Relaxed structures: I4/mmm In(001) on Pm-3m ThTe(110)

6 cells of In(001) on 3 of ThTe(110), with [100] along [1-11]; the film is strained by +0.9% and −4.9% in the plane and +4.5% along its normal. The learned potential PET-MAD placed the film on the substrate, for up to three pairs of terminations. DFT then relaxed up to 6 Å on each side of the interface, with the rest of the substrate held and the rest of the film rigid, and the same atoms of each slab alone.

The interface (In30Te15Th15), relaxed in r2SCAN+rVV10:
60
Lattice="3.852 5.4475 0 -7.704 5.4475 0 0 0 38.4" pbc="T T F"
Te -1.936 2.73 7.449
Te 1.916 2.73 7.449
Te -1.936 8.178 7.449
Th -3.866 5.456 7.787
Th -0.014 5.456 7.787
Th 3.838 5.456 7.787
Th -3.857 2.727 10.265
Th -0.005 2.727 10.265
Te -5.784 5.449 10.323
Te -1.932 5.449 10.323
Te 1.92 5.449 10.323
Th -3.857 8.175 10.265
Th 0 0 13.002
Te -1.926 2.724 13.002
Te 1.926 2.724 13.002
Th -3.852 5.447 13.002
Th 0 5.448 13.002
Te -1.926 8.171 13.002
Th -0.005 2.724 15.731
Te -1.924 5.443 15.732
Te 1.922 5.449 15.75
Te -5.788 5.455 15.732
Th -3.859 8.18 15.719
Th -0.001 8.165 15.72
Te -1.949 2.702 18.303
Te 1.935 2.75 18.303
Te -1.932 8.175 18.28
Th -3.859 5.452 18.486
Th 0.009 0.019 18.649
Th -0.024 5.434 18.646
In -0.013 2.722 21.222
In -2.289 4.928 21.329
In -5.447 5.948 21.331
In -0.403 7.685 21.278
In -3.503 8.651 21.273
In 1.906 5.449 21.419
In 0.21 0.358 23.734
In -2.155 2.419 23.69
In 2.095 3.062 23.697
In -0.268 5.123 23.736
In -4.841 4.056 23.772
In -2.952 6.828 23.767
In 1.249 1.821 26.407
In -1.319 3.637 26.407
In 3.175 4.545 26.407
In -3.887 5.453 26.407
In 0.607 6.361 26.407
In -1.961 8.177 26.407
In -1 1.362 28.829
In -3.568 3.178 28.829
In 0.926 4.085 28.829
In -6.136 4.993 28.829
In -1.642 5.901 28.829
In -4.21 7.717 28.829
In 1.246 1.819 31.261
In -1.322 3.635 31.261
In 3.172 4.543 31.261
In -3.89 5.451 31.261
In 0.604 6.359 31.261
In -1.964 8.174 31.261

The strained slab of I4/mmm In(001) alone (In30), relaxed in r2SCAN+rVV10:
30
Lattice="3.852 5.4475 0 -7.704 5.4475 0 0 0 23.04" pbc="T T F"
In -0.109 2.747 6.528
In -2.673 4.568 6.526
In 1.818 5.473 6.527
In -5.245 6.38 6.527
In -0.747 7.292 6.527
In -3.318 9.104 6.526
In 0.238 0.465 8.969
In -2.33 2.281 8.969
In 2.164 3.19 8.966
In -4.899 4.096 8.967
In -0.405 5.005 8.967
In -2.973 6.82 8.967
In 0.16 2.572 11.525
In -2.408 4.388 11.525
In 2.086 5.296 11.525
In -4.976 6.204 11.525
In -0.482 7.111 11.525
In -3.05 8.927 11.525
In -2.089 2.112 13.947
In -4.657 3.928 13.947
In -0.163 4.836 13.947
In -7.225 5.744 13.947
In -2.731 6.652 13.947
In -5.299 8.468 13.947
In 0.157 2.57 16.379
In -2.411 4.385 16.379
In 2.083 5.293 16.379
In -4.979 6.201 16.379
In -0.485 7.109 16.379
In -3.053 8.925 16.379
